Relaxed surfaces of GeBe2O4 (I-4)

Miller indices refer to the conventional cell with roughly a = 4.0 Å, c = 7.9 Å. A slab's termination, or an adsorbate's site, needn't be the most stable one. Unless it was free, the lattice is the bulk crystal's, which may come from another functional.

A (100) slab (24 Be, 12 Ge and 48 O atoms), relaxed in r2SCAN:
84
Lattice="4.0595 0 0 0 15.4347 0 0 0 26.392" pbc="T T F"
O 3.051 0.691 7.12
O 1.224 6.687 7.166
O 3.345 9.031 7.183
O 4.039 13.374 7.202
Ge 0.238 7.845 7.927
Ge 3.909 14.929 7.973
Be 2.166 1.428 8.112
Be 2.455 9.683 8.207
Be 3.914 12.294 8.226
Be 1.99 5.989 8.258
O 2.629 2.747 8.736
O 2.855 11.079 8.751
O 1.13 0.459 8.862
O 1.392 8.786 9.006
O 3.169 6.802 9.071
O 1.2 5.042 9.18
O 0.82 12.566 9.438
O 3.035 14.321 9.477
Ge 2.073 3.72 9.997
Be 0.093 5.791 10.065
Be 1.942 15.273 10.124
Be 2.064 7.848 10.152
Ge 2.003 11.615 10.24
Be 4.006 13.507 10.386
O 3.308 4.709 10.883
O 0.931 6.92 10.923
O 2.836 0.923 11.201
O 2.928 8.679 11.239
O 0.92 14.482 11.159
O 1.091 2.945 11.251
O 3.175 12.408 11.272
O 1.091 10.596 11.371
Be 2.016 1.955 12.135
Be 0.039 3.888 12.072
Ge 4.003 0.062 12.192
Ge 0.023 7.729 12.205
Be 2.043 9.63 12.241
Be 4.053 11.5 12.272
O 2.999 2.997 12.936
O 1.15 0.955 13.124
O 0.887 4.868 13.166
O 1.19 8.633 13.172
O 2.978 10.587 13.158
O 0.836 12.444 13.32
O 3.085 14.479 13.331
O 3.121 6.823 13.361
Ge 2.084 3.949 14.111
Be 2.006 15.407 14.14
Be 0.032 5.796 14.201
Be 4.037 13.512 14.206
Be 2.026 7.709 14.3
Ge 2.02 11.568 14.273
O 2.903 0.894 15.127
O 3.251 4.804 15.123
O 0.951 6.785 15.1
O 0.933 14.484 15.064
O 1.118 2.97 15.193
O 3.167 12.525 15.22
O 2.802 8.53 15.49
O 1.101 10.731 15.523
Be 2.075 1.992 15.99
Ge 0.012 0.094 16.155
Be 0.089 3.741 16.236
Be 1.961 9.604 16.348
Be 4.032 11.674 16.291
Ge 4.041 7.544 16.378
O 3.053 2.801 16.895
O 1.198 1.051 16.952
O 0.857 8.846 17.225
O 2.95 10.624 17.338
O 0.654 12.63 17.408
O 0.902 4.343 17.52
O 3.441 6.585 17.627
O 3.229 14.956 17.639
Be 0.072 9.807 18.145
Be 2.166 0.743 18.155
Be 3.642 13.552 18.178
Be 3.926 5.289 18.28
Ge 2.185 3.378 18.408
Ge 1.811 11.69 18.478
O 2.069 1.822 19.18
O 0.843 10.511 19.23
O 2.765 12.883 19.207
O 3.042 4.565 19.278

A (112) slab (10 Be, 5 Ge and 20 O atoms), relaxed in r2SCAN with the first 14 atoms held:
35
Lattice="4.8093 0 0 0 5.741 0 0 0 25.5448" pbc="T T F"
O 3.832 1.372 11.556
O 1.305 3.029 11.583
O 1.229 5.583 11.685
O 3.643 4.369 11.81
Be 4.479 0 12.235
Ge 4.479 2.871 12.235
Be 2.074 4.306 12.235
O 4.401 0.158 13.887
O 2.118 4.242 13.859
O 4.325 2.712 13.989
O 1.93 1.499 14.113
Ge 2.765 0 14.538
Be 0.361 1.435 14.538
Be 2.765 2.871 14.538
O 2.732 1.327 6.9
O 4.768 3.263 6.948
O 2.323 4.375 7.185
Ge 3.229 2.843 7.531
Be 2.824 0.053 7.659
Be 0.904 4.065 7.7
O 3.009 0.153 9.281
O 2.947 2.719 9.342
O 0.76 4.263 9.256
O 0.547 1.494 9.481
Be 3.774 1.462 9.906
Be 1.429 2.866 9.92
Ge 1.385 0.013 9.953
O 0.413 1.317 16.096
O 2.744 3.034 16.196
O 2.736 5.538 16.307
Be 3.612 4.253 16.673
Be 1.312 0.307 17.065
Ge 1.19 2.629 17.057
O 0.306 4.198 17.106
O 1.543 1.396 18.22

A (103) slab (10 Be, 5 Ge and 20 O atoms), relaxed in r2SCAN with the first 13 atoms held:
35
Lattice="4.0595 0 0 -2.0298 7.2089 0 0 0 24.2721" pbc="T T F"
O 1.082 6.427 10.377
Ge 0 0.702 10.53
O 2.888 1.997 10.803
O -1.082 4.977 11.296
Be 0 6.196 11.617
O 1.172 0.395 11.818
Be 2.03 1.734 12.16
O 1.082 2.998 12.55
Ge 2.03 4.482 12.703
O 0.858 5.777 12.976
O 2.978 1.548 13.469
Be 0 2.767 13.79
O -0.858 4.175 13.991
O 0.933 4.67 6.961
O 3.73 0.079 7.127
Be 1.861 5.843 7.366
Be -0.094 1.285 7.89
O 3.105 2.608 8.168
Ge -0.012 4.125 8.265
O -1.181 5.4 8.637
O 0.952 1.21 9.146
Be 2.01 2.445 9.411
O 1.136 3.808 9.649
Be 2.009 5.129 9.937
Be -0.012 5.512 14.292
Ge 2.023 1.023 14.835
O -0.971 6.772 14.751
O 0.878 2.337 15.168
O 0.937 5.342 15.625
Be 2.005 6.543 16.001
O 3.166 0.8 16.198
Be -0.067 2.137 16.4
Ge -0.059 4.919 17.027
O -1.345 6.002 17.347
O -0.339 3.27 17.36
